Relaxed structures from a DFT study of an As vacancy near the interface of Al2O3 on cation-terminated In0.5Ga0.5As(001)

They can include metastable forms and reference structures, such as a clean host or a free molecule. Learned potentials proposed many of the starting structures, and made any amorphous part.

A periodic cell (Al58As47Ga28H2In28O98, charge +3), relaxed in HSE06:
261
Lattice="11.849 0 0 0 11.7451 0 0.4268 0.5867 31.418" pbc="T T T"
Ga 9.12 3.149 0.046
O 7.849 10.597 0.085
Ga 2.64 3.295 0.165
In 11.465 6.61 0.237
In 6.129 0.056 0.41
Ga 2.927 9.182 0.819
Ga 8.974 9.295 0.753
As 4.393 4.735 1.496
As 7.652 1.814 1.603
As 10.28 4.727 1.638
As 7.542 7.486 1.68
As 1.686 1.661 1.792
As 1.561 7.487 1.82
As 10.551 10.786 1.846
As 4.446 10.638 2.003
In 5.955 3.26 2.987
Ga 9.014 0.396 3.132
In 0.088 3.244 3.053
Ga 3.131 6.095 3.15
Ga 8.921 6.142 3.161
In 6.018 8.94 3.226
In 0.091 9.137 3.273
Ga 3 0.35 3.356
As 1.705 4.648 4.61
As 7.495 4.709 4.608
As 7.69 10.54 4.6
As 10.345 1.814 4.673
As 4.465 1.861 4.68
As 4.355 7.606 4.719
As 10.322 7.596 4.661
As 1.686 10.557 4.785
Ga 9.256 3.612 5.811
In 5.74 11.695 5.823
Ga 3.017 3.227 6.149
In 0.139 6.159 6.08
Ga 8.966 9.049 6.136
In 0.085 0.336 6.172
In 6 6.186 6.16
Ga 3.02 9.069 6.209
As 1.697 1.762 7.634
As 4.368 4.726 7.595
As 10.377 4.715 7.642
As 1.652 7.609 7.647
As 7.597 7.635 7.624
As 10.33 10.553 7.598
As 4.412 10.521 7.695
Ga 3.014 0.276 9.104
In 11.956 3.196 9.112
Ga 3.011 6.164 9.125
Ga 8.985 6.2 9.074
In 6.01 9.036 9.145
In 11.916 9.066 9.127
In 5.699 3.504 9.42
Ga 9.287 11.641 9.491
As 4.387 1.672 10.631
As 10.367 1.74 10.614
As 1.655 4.701 10.583
As 7.676 4.69 10.558
As 4.42 7.561 10.598
As 10.351 7.576 10.602
As 1.659 10.551 10.566
As 7.57 10.46 10.687
Ga 3.006 9.037 12.009
In 11.966 0.235 12.148
In 6.066 0.308 12.146
Ga 3.004 3.233 12.057
Ga 8.982 3.211 12.104
In 6.05 6.142 12.125
In 11.95 6.142 12.138
Ga 8.983 8.975 12.13
As 4.393 10.498 13.391
As 1.647 1.825 13.533
As 4.417 4.65 13.508
As 10.327 10.475 13.531
As 7.628 1.82 13.564
As 10.368 4.643 13.575
As 7.643 7.56 13.633
As 1.664 7.656 13.577
Ga 3.081 12.02 14.798
Ga 9.009 0.28 14.946
In 5.987 9.145 14.948
Ga 3.058 6.131 14.968
In 5.953 3.213 15.079
Ga 9.03 6.055 15.129
In 11.819 8.998 15.128
In 11.926 3.231 15.169
As 1.61 10.716 16.24
As 7.463 10.768 16.333
As 4.512 1.466 16.366
As 4.506 7.562 16.404
As 10.38 1.583 16.523
As 1.776 4.72 16.51
As 7.643 4.551 16.56
As 10.4 7.434 16.711
Ga 2.914 9.065 17.439
Ga 8.772 9.113 17.526
Ga 3.079 2.912 17.663
In 6.427 6.456 17.834
Ga 8.878 2.812 18.043
In 0.437 0.496 18.06
O 1.525 8.029 18.154
In 6.1 0.395 18.34
In 0.55 6.201 18.362
O 7.378 8.181 18.395
O 1.62 2.141 18.59
O 7.86 1.491 18.941
O 4.352 3.349 18.947
H 9.656 3.733 19.02
O 2.839 10.033 19.094
O 8.769 10.172 19.123
O 3.372 6.031 19.517
O 4.351 0.718 19.597
Al 1.369 9.002 19.605
O 5.758 10.286 19.668
O 0.747 4.631 19.778
Al 4.581 4.849 19.807
O 6.07 5.845 19.795
Al 7.243 9.312 19.776
O 11.521 9.349 19.838
O 11.67 11.775 19.959
Al 1.174 2.963 20.092
Al 10.212 10.652 20.146
Al 4.061 10.807 20.16
O 11.828 6.967 20.464
Al 4.404 2.258 20.595
Al 8.041 1.482 20.773
O 11.484 2.51 20.813
O 6.302 2.212 20.9
O 2.298 8.333 20.947
Al 3.122 6.823 21.007
O 9.599 0.494 21.123
O 2.631 2.942 21.092
O 7.217 8.219 21.196
Al 0.489 5.523 21.265
Al 11.034 8.348 21.338
O 4.782 4.029 21.381
Al 6.226 6.722 21.369
O 9.613 9.539 21.407
O 8.596 3.106 21.495
Al 11.443 0.865 21.654
O 3.22 10.629 21.796
Al 10.322 3.296 21.94
Al 6.739 3.694 21.912
O 7.373 11.936 21.931
O 2.151 5.672 21.999
O 4.579 6.934 21.985
O 4.337 1.194 22.17
O 10.989 4.916 22.237
O 1.279 0.934 22.384
Al 3.098 4.091 22.443
O 6.963 5.443 22.352
O 9.927 7.395 22.462
Al 8.525 8.555 22.496
O 0.371 9.058 22.514
Al 2.188 9.258 22.468
Al 6.014 1.096 22.62
Al 9.007 11.498 22.816
Al 2.899 12.111 22.819
O 10.89 11.444 23.031
O 11.039 2.311 23.232
O 6.555 2.701 23.358
Al 10.313 6.042 23.491
O 1.634 3.756 23.605
O 2.915 8.106 23.626
O 4.187 4.764 23.694
O 8.58 9.964 23.666
Al 1.077 2.069 23.786
Al 3.837 6.568 23.798
O 7.628 7.691 23.831
Al 11.839 10.227 23.807
O 8.865 1.173 23.957
Al 7.321 5.987 24.035
O 1.825 10.337 24.055
O 8.986 5.181 24.236
O 6.197 0.474 24.385
O 2.826 1.295 24.354
O 11.789 6.371 24.433
Al 7.361 1.787 24.603
Al 1.219 5.12 24.721
O 5.303 6.805 24.744
Al 10.344 1.683 24.89
Al 8.205 8.943 25.093
Al 2.435 8.987 25.085
O 12.119 1.479 25.231
Al 5.069 4.687 25.237
O 6.833 4.793 25.242
O 11.058 9.559 25.231
O 2.666 5.945 25.253
O 6.385 9.555 25.405
O 9.503 7.568 25.54
Al 8.566 4.145 25.7
Al 11.438 7.779 25.69
O 10.261 3.359 25.773
Al 3.72 1.489 25.872
Al 5.426 8.164 25.887
Al 6.102 11.236 25.854
O 4.643 3.057 25.967
O 7.856 2.526 26.075
O 1.282 8.322 26.206
O 3.761 8.775 26.206
O 9.783 0.506 26.273
O 1.06 4.326 26.306
O 4.608 11.84 26.55
O 8.63 9.698 26.693
Al 10.32 10.51 26.682
Al 0.764 1.068 26.831
O 4.561 5.378 26.914
Al 2.647 5.123 27.006
O 11.169 6.583 27.039
Al 9.408 6.654 27.037
O 12.121 11.196 27.05
O 2.419 1.508 27.116
Al 11.444 3.678 27.067
O 6.598 7.487 27.09
O 8.76 5.041 27.247
O 6.97 12.057 27.211
Al 8.487 1.274 27.347
Al 2.63 8.112 27.578
Al 4.877 3.69 27.724
O 11.591 2.095 27.878
O 1.957 6.469 27.982
Al 7.68 8.826 28.028
Al 5.623 6.344 28.117
O 3.122 3.832 28.211
O 10.861 9.459 28.201
Al 5.425 12.159 28.327
Al 12.144 6.217 28.419
O 4.197 7.593 28.397
O 4.932 2.131 28.479
O 8.865 2.664 28.544
O 6.301 4.623 28.471
O 8.901 7.455 28.461
O 6.147 9.717 28.497
Al 12.235 10.437 28.598
Al 3.104 1.98 28.733
Al 8.042 4.215 28.692
O 11.761 4.513 28.67
O 1.983 9.549 28.678
O 9.229 12.048 28.807
O 3.733 11.931 29.138
Al 10.527 1.446 29.186
Al 10.038 8.471 29.435
Al 5.226 8.576 29.422
O 8.497 9.49 29.528
O 11.477 7.183 29.669
Al 3.051 10.494 29.732
Al 8.04 11.138 29.721
O 11.749 11.797 29.701
O 6.181 7.104 29.756
O 6.513 12.061 29.815
O 1.763 2.16 29.933
Al 0.642 3.542 29.976
O 8.328 4.744 30.43
O 10.9 2.692 30.559
O 4.201 9.4 30.574
H 4.187 3.284 30.681
O 1.468 4.644 31.068
O 10.492 8.794 31.176
O 2.165 10.802 31.23
In 0.904 0.708 31.413
In 6.95 6.193 31.395

A periodic cell (Al58As47Ga28H2In28O98, charge +2, net moment 1 μB), relaxed in HSE06:
261
Lattice="11.849 0 0 0 11.7451 0 0.4268 0.5867 31.418" pbc="T T T"
In 0.487 0.131 0.025
In 6.518 5.644 0.005
Ga 9.107 3.158 0.061
O 7.868 10.615 0.1
Ga 2.651 3.304 0.197
In 11.447 6.632 0.252
In 6.139 0.07 0.429
Ga 2.933 9.192 0.832
Ga 8.973 9.304 0.796
As 4.395 4.748 1.509
As 7.657 1.823 1.63
As 10.27 4.741 1.644
As 7.521 7.528 1.736
As 1.701 1.67 1.825
As 1.557 7.501 1.824
As 10.551 10.802 1.871
As 4.45 10.649 2.009
In 5.943 3.264 3.02
In 0.081 3.257 3.065
Ga 9.005 0.389 3.184
Ga 3.129 6.113 3.162
Ga 8.916 6.156 3.181
In 6.027 9.027 3.317
In 0.097 9.15 3.293
Ga 3.031 0.351 3.394
As 1.693 4.669 4.608
As 7.494 4.72 4.618
As 10.351 1.825 4.688
As 4.482 1.856 4.713
As 4.36 7.62 4.726
As 10.314 7.618 4.671
As 7.649 10.642 4.712
As 1.692 10.566 4.8
Ga 9.226 3.594 5.844
Ga 3.034 3.258 6.13
In 0.14 6.184 6.088
Ga 8.954 9.08 6.14
In 0.093 0.348 6.191
In 5.967 0.304 6.187
In 5.982 6.18 6.178
Ga 3.049 9.096 6.216
As 1.731 1.76 7.633
As 4.406 4.674 7.612
As 10.388 4.719 7.637
As 1.692 7.6 7.649
As 7.603 7.628 7.625
As 10.342 10.548 7.604
As 4.439 10.551 7.686
In 5.952 3.113 9.027
Ga 3.037 0.249 9.124
In 11.962 3.178 9.091
Ga 3.048 6.119 9.12
Ga 8.965 6.156 9.083
In 6.001 9.036 9.13
In 11.921 9.04 9.117
Ga 9.234 11.67 9.441
As 7.62 4.59 10.462
As 4.42 1.689 10.579
As 10.37 1.724 10.596
As 1.657 4.685 10.571
As 4.426 7.545 10.587
As 10.344 7.555 10.587
As 1.652 10.527 10.562
As 7.569 10.447 10.677
Ga 3.037 3.22 12.008
Ga 8.968 3.21 12.043
In 6.05 6.062 12.042
Ga 3.008 9.019 11.995
In 6.044 0.3 12.105
In 11.947 6.125 12.117
Ga 8.978 8.956 12.107
In 11.96 11.963 12.127
As 4.396 10.48 13.38
As 1.667 1.807 13.496
As 7.631 1.8 13.526
As 4.421 4.629 13.491
As 10.36 4.62 13.547
As 10.322 10.456 13.517
As 7.631 7.505 13.581
As 1.665 7.634 13.565
Ga 3.081 12.001 14.78
Ga 3.062 6.109 14.948
In 5.996 9.104 14.907
Ga 8.999 12.01 14.92
In 5.964 3.187 15.046
In 11.933 3.207 15.125
Ga 9.025 6.035 15.096
In 11.82 8.984 15.105
As 1.609 10.7 16.232
As 7.457 10.74 16.308
As 4.511 1.457 16.354
As 4.507 7.545 16.389
As 10.377 1.571 16.499
As 7.642 4.533 16.544
As 1.77 4.7 16.491
As 10.394 7.418 16.689
Ga 2.915 9.047 17.426
Ga 8.77 9.098 17.51
Ga 3.078 2.903 17.65
In 6.426 6.44 17.819
In 0.43 0.492 18.039
Ga 8.875 2.799 18.021
O 1.529 8.009 18.152
In 6.097 0.38 18.312
In 0.532 6.188 18.332
O 7.382 8.162 18.39
O 1.621 2.13 18.587
O 7.853 1.48 18.931
O 4.347 3.339 18.945
H 9.655 3.703 19.013
O 2.845 10.015 19.088
O 8.771 10.158 19.112
O 3.378 6.024 19.515
O 4.356 0.707 19.597
Al 1.374 8.986 19.597
O 5.759 10.271 19.663
O 0.745 4.626 19.767
Al 4.584 4.84 19.801
O 6.074 5.834 19.789
Al 7.245 9.299 19.763
O 11.529 9.346 19.838
O 11.666 11.772 19.946
Al 1.175 2.959 20.083
Al 10.212 10.643 20.134
Al 4.064 10.795 20.151
O 11.823 6.962 20.459
Al 4.404 2.25 20.588
Al 8.038 1.478 20.761
O 11.489 2.505 20.817
O 6.302 2.211 20.899
O 2.296 8.325 20.947
Al 3.123 6.816 21.003
O 9.597 0.489 21.116
O 2.629 2.937 21.09
O 7.219 8.212 21.191
Al 0.487 5.518 21.253
Al 11.037 8.343 21.334
O 4.78 4.025 21.379
Al 6.225 6.715 21.361
O 9.615 9.53 21.398
O 8.598 3.101 21.492
Al 11.447 0.853 21.638
O 3.219 10.626 21.792
Al 10.324 3.29 21.939
Al 6.741 3.691 21.909
O 7.374 11.938 21.93
O 2.149 5.665 21.993
O 4.58 6.931 21.982
O 4.338 1.194 22.171
O 10.99 4.912 22.231
O 6.963 5.441 22.35
O 1.277 0.93 22.384
Al 3.098 4.087 22.44
O 9.928 7.391 22.462
Al 8.526 8.552 22.49
O 0.369 9.052 22.516
Al 2.186 9.255 22.465
Al 6.016 1.096 22.62
Al 9.009 11.5 22.811
Al 2.9 12.11 22.817
O 10.892 11.44 23.019
O 11.039 2.318 23.241
O 6.558 2.701 23.357
Al 10.315 6.036 23.487
O 1.636 3.753 23.607
O 2.913 8.104 23.625
O 4.186 4.765 23.693
O 8.582 9.963 23.658
Al 1.072 2.067 23.784
Al 3.837 6.568 23.797
O 7.629 7.692 23.828
Al 11.837 10.225 23.805
O 8.871 1.17 23.957
Al 7.32 5.988 24.033
O 1.822 10.334 24.054
O 8.986 5.183 24.237
O 6.203 0.474 24.386
O 2.826 1.292 24.355
O 11.786 6.367 24.437
Al 7.367 1.786 24.601
Al 1.218 5.117 24.723
O 5.3 6.811 24.744
Al 10.342 1.692 24.899
Al 8.204 8.947 25.089
Al 2.431 8.984 25.084
O 12.118 1.477 25.233
Al 5.065 4.69 25.24
O 6.83 4.798 25.242
O 11.056 9.565 25.233
O 2.664 5.946 25.252
O 6.383 9.558 25.401
O 9.5 7.575 25.544
Al 8.564 4.153 25.708
Al 11.433 7.78 25.693
O 10.262 3.369 25.783
Al 3.72 1.489 25.875
Al 5.422 8.169 25.889
Al 6.107 11.239 25.86
O 4.641 3.059 25.968
O 7.86 2.531 26.068
O 1.276 8.324 26.206
O 3.756 8.775 26.207
O 9.781 0.515 26.28
O 1.059 4.327 26.31
O 4.61 11.842 26.549
O 8.625 9.709 26.686
Al 10.316 10.518 26.686
Al 0.764 1.071 26.835
O 4.556 5.382 26.914
Al 2.643 5.126 27.012
O 11.162 6.589 27.047
Al 9.4 6.666 27.045
O 2.419 1.509 27.118
Al 11.445 3.685 27.08
O 6.592 7.491 27.09
O 12.119 11.2 27.057
O 6.974 12.066 27.215
O 8.75 5.055 27.252
Al 8.487 1.292 27.359
Al 2.625 8.116 27.583
Al 4.874 3.691 27.728
O 11.588 2.097 27.88
O 1.949 6.473 27.982
Al 7.664 8.846 28.024
Al 5.617 6.351 28.124
O 3.121 3.834 28.213
O 10.849 9.473 28.209
Al 5.429 12.152 28.337
Al 12.137 6.227 28.432
O 4.189 7.591 28.402
O 4.932 2.129 28.478
O 8.837 2.683 28.544
O 6.29 4.633 28.476
O 8.89 7.474 28.462
O 6.112 9.726 28.467
Al 12.233 10.442 28.608
Al 3.103 1.98 28.741
Al 8.032 4.234 28.707
O 11.767 4.52 28.68
O 1.979 9.552 28.682
O 9.242 12.07 28.819
O 3.732 11.932 29.14
Al 10.556 1.44 29.207
Al 10.02 8.489 29.443
Al 5.217 8.585 29.421
O 8.473 9.512 29.518
O 11.468 7.2 29.676
Al 3.047 10.499 29.741
Al 8.061 11.164 29.746
O 11.761 11.799 29.716
O 6.183 7.121 29.759
O 6.519 12.058 29.826
O 1.755 2.159 29.933
Al 0.647 3.55 29.994
O 8.321 4.765 30.44
O 10.899 2.702 30.564
O 4.198 9.405 30.576
H 4.176 3.275 30.694
O 1.481 4.648 31.078
O 10.466 8.808 31.181
O 2.167 10.809 31.238

A periodic cell (Al58As47Ga28H2In28O98, charge +1), relaxed in HSE06:
261
Lattice="11.849 0 0 0 11.7451 0 0.4268 0.5867 31.418" pbc="T T T"
In 6.505 5.681 0.038
In 0.508 0.136 0.074
Ga 9.085 3.158 0.067
O 7.884 10.632 0.117
Ga 2.664 3.322 0.228
In 11.429 6.649 0.269
In 6.146 0.079 0.453
Ga 8.971 9.314 0.836
Ga 2.945 9.198 0.856
As 4.398 4.758 1.529
As 10.257 4.747 1.647
As 7.655 1.832 1.658
As 1.554 7.51 1.83
As 7.502 7.569 1.788
As 1.722 1.686 1.855
As 10.548 10.816 1.902
As 4.457 10.657 2.029
In 0.081 3.272 3.076
In 5.916 3.252 3.062
Ga 8.986 0.379 3.238
Ga 3.131 6.131 3.179
Ga 8.908 6.168 3.197
In 0.102 9.16 3.314
Ga 3.063 0.37 3.437
In 6.046 9.106 3.415
As 1.696 4.682 4.613
As 7.489 4.728 4.626
As 10.359 1.833 4.698
As 4.368 7.632 4.741
As 10.305 7.635 4.68
As 4.528 1.815 4.775
As 1.701 10.573 4.81
As 7.6 10.756 4.841
Ga 9.226 3.601 5.847
Ga 3.069 3.271 6.116
In 0.148 6.205 6.091
Ga 8.933 9.111 6.141
In 0.107 0.359 6.206
In 5.961 6.165 6.206
Ga 3.083 9.129 6.236
In 6.171 0.643 6.535
As 1.762 1.758 7.632
As 10.402 4.726 7.631
As 1.727 7.596 7.646
As 7.605 7.623 7.625
As 10.36 10.538 7.607
As 4.493 10.611 7.635
As 4.455 4.608 7.652
In 6.126 2.801 8.716
Ga 3.076 0.226 9.127
In 0.123 3.164 9.069
Ga 3.078 6.08 9.102
Ga 8.938 6.114 9.084
In 5.979 9.05 9.093
In 11.933 9.013 9.112
Ga 9.228 11.66 9.427
As 7.561 4.478 10.355
As 4.468 1.729 10.509
As 10.377 1.709 10.581
As 1.661 4.672 10.559
As 4.434 7.533 10.568
As 10.335 7.531 10.571
As 1.661 10.51 10.553
As 7.564 10.432 10.665
Ga 3.065 3.195 11.96
Ga 8.945 3.203 11.986
In 6.06 5.993 11.958
Ga 3.013 8.999 11.978
In 6.022 0.306 12.056
In 11.944 6.109 12.095
Ga 8.973 8.936 12.086
In 11.965 11.945 12.106
As 4.402 10.468 13.361
As 1.683 1.793 13.467
As 7.632 1.78 13.496
As 4.426 4.612 13.467
As 10.349 4.597 13.517
As 7.619 7.459 13.534
As 10.319 10.439 13.499
As 1.667 7.614 13.552
Ga 3.083 11.983 14.762
Ga 3.067 6.088 14.925
In 6 9.072 14.866
Ga 8.992 11.993 14.894
In 5.971 3.168 15.013
In 11.934 3.186 15.083
Ga 9.021 6.015 15.063
In 11.821 8.969 15.08
As 1.607 10.686 16.222
As 4.509 1.45 16.341
As 7.452 10.714 16.285
As 4.506 7.532 16.373
As 10.373 1.56 16.476
As 7.638 4.518 16.529
As 1.765 4.682 16.471
As 10.389 7.403 16.667
Ga 2.913 9.034 17.414
Ga 8.767 9.082 17.494
Ga 3.075 2.894 17.64
In 6.424 6.426 17.803
In 0.424 0.49 18.016
Ga 8.87 2.787 17.999
O 1.531 7.993 18.15
In 6.093 0.367 18.287
In 0.521 6.175 18.304
O 7.384 8.145 18.385
O 1.62 2.121 18.586
O 7.846 1.47 18.922
O 4.339 3.332 18.945
H 9.651 3.677 19.005
O 2.847 10 19.084
O 8.771 10.145 19.102
O 3.377 6.019 19.515
O 4.358 0.698 19.599
Al 1.375 8.973 19.591
O 5.757 10.259 19.658
O 0.736 4.621 19.758
Al 4.582 4.834 19.796
O 6.072 5.827 19.785
Al 7.244 9.287 19.75
O 11.534 9.344 19.84
O 11.66 11.771 19.93
Al 1.174 2.956 20.077
Al 10.209 10.635 20.122
Al 4.062 10.786 20.144
O 11.819 6.961 20.457
Al 4.402 2.245 20.582
Al 8.034 1.475 20.75
O 11.491 2.5 20.825
O 6.3 2.212 20.895
O 2.294 8.32 20.949
Al 3.119 6.811 21.001
O 9.594 0.484 21.107
O 2.624 2.934 21.091
Al 0.482 5.515 21.242
O 7.217 8.205 21.186
Al 11.037 8.34 21.332
O 4.776 4.022 21.379
Al 6.221 6.71 21.354
O 9.613 9.524 21.391
O 8.598 3.096 21.491
Al 11.45 0.839 21.619
O 3.215 10.626 21.791
Al 10.323 3.284 21.945
Al 6.74 3.689 21.905
O 7.373 11.94 21.929
O 2.143 5.66 21.988
O 4.577 6.929 21.98
O 4.337 1.194 22.173
O 10.986 4.911 22.228
O 6.961 5.439 22.348
O 1.272 0.929 22.385
Al 3.095 4.086 22.44
O 9.926 7.39 22.464
Al 8.524 8.55 22.486
O 0.366 9.047 22.52
Al 2.183 9.255 22.464
Al 6.015 1.095 22.62
Al 9.011 11.501 22.804
Al 2.897 12.112 22.818
O 10.895 11.436 23.003
O 11.034 2.332 23.26
O 6.559 2.699 23.354
Al 10.312 6.032 23.486
O 1.633 3.752 23.611
O 2.909 8.105 23.626
O 4.182 4.767 23.695
O 8.582 9.963 23.651
Al 1.059 2.067 23.785
Al 3.831 6.569 23.799
O 7.627 7.693 23.827
Al 11.834 10.225 23.804
O 8.878 1.163 23.957
Al 7.316 5.989 24.032
O 1.818 10.333 24.055
O 8.982 5.184 24.242
O 6.208 0.473 24.388
O 2.823 1.29 24.358
O 11.777 6.365 24.444
Al 7.374 1.784 24.594
Al 1.21 5.114 24.727
O 5.294 6.82 24.742
Al 10.335 1.704 24.917
Al 2.425 8.982 25.086
Al 8.2 8.953 25.086
O 12.113 1.475 25.238
Al 5.057 4.693 25.247
O 6.821 4.805 25.243
O 2.654 5.949 25.25
O 11.052 9.574 25.236
O 6.38 9.564 25.398
O 9.495 7.584 25.55
Al 8.556 4.162 25.723
Al 11.424 7.783 25.7
O 10.259 3.381 25.805
Al 3.719 1.492 25.882
Al 5.418 8.177 25.89
Al 6.113 11.247 25.871
O 4.635 3.066 25.973
O 7.863 2.536 26.052
O 1.268 8.329 26.21
O 3.748 8.774 26.21
O 9.776 0.528 26.296
O 1.054 4.328 26.316
O 4.613 11.848 26.552
O 8.618 9.722 26.681
Al 10.311 10.529 26.691
Al 0.764 1.074 26.839
O 4.543 5.391 26.914
Al 2.635 5.13 27.018
O 2.418 1.511 27.124
Al 11.445 3.688 27.1
O 11.152 6.595 27.058
Al 9.389 6.682 27.056
O 6.58 7.501 27.094
O 12.118 11.204 27.068
O 6.979 12.077 27.227
O 8.723 5.08 27.259
Al 8.483 1.323 27.382
Al 2.622 8.119 27.592
Al 4.862 3.699 27.74
O 11.585 2.094 27.889
O 1.938 6.479 27.984
Al 7.649 8.871 28.024
Al 5.602 6.367 28.135
O 3.111 3.838 28.216
O 10.841 9.485 28.214
Al 12.127 6.237 28.446
O 4.179 7.595 28.416
O 6.083 9.739 28.447
Al 5.434 12.153 28.353
O 4.926 2.132 28.483
O 8.748 2.715 28.539
O 6.259 4.658 28.492
O 8.878 7.498 28.467
Al 0.391 10.433 28.613
Al 7.997 4.268 28.725
O 11.77 4.525 28.694
O 1.984 9.553 28.692
Al 3.098 1.98 28.753
O 9.262 12.108 28.846
O 3.73 11.933 29.145
Al 10.627 1.397 29.246
Al 5.212 8.599 29.426
Al 10.003 8.509 29.453
O 8.459 9.545 29.505
O 11.461 7.22 29.683
O 11.795 11.778 29.741
O 6.186 7.145 29.766
Al 3.047 10.504 29.76
Al 8.08 11.199 29.771
O 6.523 12.061 29.842
O 1.743 2.155 29.935
Al 0.65 3.557 30.017
O 8.307 4.793 30.454
O 10.898 2.699 30.565
O 4.201 9.413 30.587
H 4.163 3.279 30.7
O 1.489 4.653 31.091
O 10.441 8.819 31.189
O 2.176 10.815 31.258
